Relaxed crystal structures

CaIn2Te4 (P4/nbm), relaxed in r2SCAN+rVV10:
{"group": "P4/nbm", "origin": 2, "cell": {"a": 8.152, "c": 7.103}, "sites": [["Ca", "2a", 0.25, 0.25, 0], ["In", "2c", 0.75, 0.25, 0], ["In", "2d", 0.75, 0.25, 0.5], ["Te", "8m", 0.0606, 0.9394, 0.2446]]}

CaIn2Te4 (P4/nbm), relaxed in r2SCAN:
{"group": "P4/nbm", "origin": 2, "cell": {"a": 8.239, "c": 7.152}, "sites": [["Ca", "2a", 0.25, 0.25, 0], ["In", "2c", 0.75, 0.25, 0], ["In", "2d", 0.75, 0.25, 0.5], ["Te", "8m", 0.0627, 0.9373, 0.2436]]}

CaY2Po4 (P2/m), relaxed in r2SCAN+rVV10:
{"group": "P2/m", "cell": {"a": 7.663, "b": 4.473, "c": 7.813, "beta": 108.04}, "sites": [["Y", "1a", 0, 0, 0], ["Y", "1e", 0.5, 0.5, 0], ["Ca", "1f", 0, 0.5, 0.5], ["Po", "2m", 0.7378, 0, 0.2513], ["Po", "2n", 0.2513, 0.5, 0.2457]]}

SrCaThTe4 (P2/m), relaxed in r2SCAN+rVV10:
{"group": "P2/m", "cell": {"a": 7.764, "b": 4.564, "c": 8.092, "beta": 109.58}, "sites": [["Th", "1a", 0, 0, 0], ["Ca", "1e", 0.5, 0.5, 0], ["Sr", "1f", 0, 0.5, 0.5], ["Te", "2m", 0.7475, 0, 0.2342], ["Te", "2n", 0.2437, 0.5, 0.2331]]}

Ca2ThTe4 (Cmmm), relaxed in r2SCAN+rVV10:
{"group": "Cmmm", "cell": {"a": 8.906, "b": 12.69, "c": 4.504}, "sites": [["Th", "2a", 0, 0, 0], ["Ca", "4f", 0.25, 0.25, 0.5], ["Te", "4h", 0.2467, 0, 0.5], ["Te", "4i", 0, 0.248, 0]]}

SrCaThPo4 (P2/m), relaxed in r2SCAN:
{"group": "P2/m", "cell": {"a": 8.006, "b": 4.674, "c": 8.324, "beta": 109.26}, "sites": [["Th", "1a", 0, 0, 0], ["Ca", "1e", 0.5, 0.5, 0], ["Sr", "1f", 0, 0.5, 0.5], ["Po", "2m", 0.7467, 0, 0.2353], ["Po", "2n", 0.2445, 0.5, 0.2341]]}

CaLa2Po4 (P2/m), relaxed in r2SCAN:
{"group": "P2/m", "cell": {"a": 8.076, "b": 4.708, "c": 7.936, "beta": 108.5}, "sites": [["La", "1a", 0, 0, 0], ["La", "1e", 0.5, 0.5, 0], ["Ca", "1f", 0, 0.5, 0.5], ["Po", "2m", 0.7441, 0, 0.2598], ["Po", "2n", 0.2485, 0.5, 0.2501]]}

SrCaZrTe4 (P2/m), relaxed in r2SCAN:
{"group": "P2/m", "cell": {"a": 7.745, "b": 4.34, "c": 8.115, "beta": 107.48}, "sites": [["Zr", "1a", 0, 0, 0], ["Ca", "1e", 0.5, 0.5, 0], ["Sr", "1f", 0, 0.5, 0.5], ["Te", "2m", 0.7598, 0, 0.2225], ["Te", "2n", 0.2218, 0.5, 0.212]]}

CaY2Po4 (C2/m), relaxed in r2SCAN+rVV10:
{"group": "C2/m", "cell": {"a": 15.07, "b": 4.47, "c": 7.683, "beta": 99.92}, "sites": [["Ca", "2a", 0, 0, 0], ["Y", "4i", 0.2542, 0, 0.7448], ["Po", "4i", 0.373, 0, 0.1312], ["Po", "4i", 0.1247, 0, 0.3804]]}

CaLaYPo4 (Cm), relaxed in r2SCAN+rVV10:
{"group": "Cm", "cell": {"a": 15.13, "b": 4.568, "c": 7.895, "beta": 100.51}, "sites": [["Ca", "2a", 0, 0, 0], ["Y", "2a", 0.248, 0, 0.7446], ["La", "2a", 0.7454, 0, 0.2564], ["Po", "2a", 0.3736, 0, 0.1185], ["Po", "2a", 0.6214, 0, 0.8606], ["Po", "2a", 0.118, 0, 0.3843], ["Po", "2a", 0.8701, 0, 0.6341]]}

CaY2Po4 (P2/c), relaxed in r2SCAN+rVV10:
{"group": "P2/c", "cell": {"a": 7.885, "b": 8.906, "c": 7.731, "beta": 109.34}, "sites": [["Ca", "2f", 0.5, 0.1318, 0.25], ["Y", "2e", 0, 0.3804, 0.25], ["Y", "2e", 0, 0.8691, 0.25], ["Po", "4g", 0.2471, 0.3787, -0.0005], ["Po", "4g", 0.2471, 0.8733, 1.001]]}

CaY2Po4 (Cmcm), relaxed in r2SCAN+rVV10:
{"group": "Cmcm", "cell": {"a": 4.424, "b": 14.583, "c": 15.404}, "sites": [["Ca", "4c", 0, 0.3864, 0.25], ["Y", "8f", 0, 0.1352, 0.0694], ["Po", "4c", 0, 0.0442, 0.25], ["Po", "4b", 0, 0.5, 0], ["Po", "8f", 0, 0.2232, 0.6204]]}
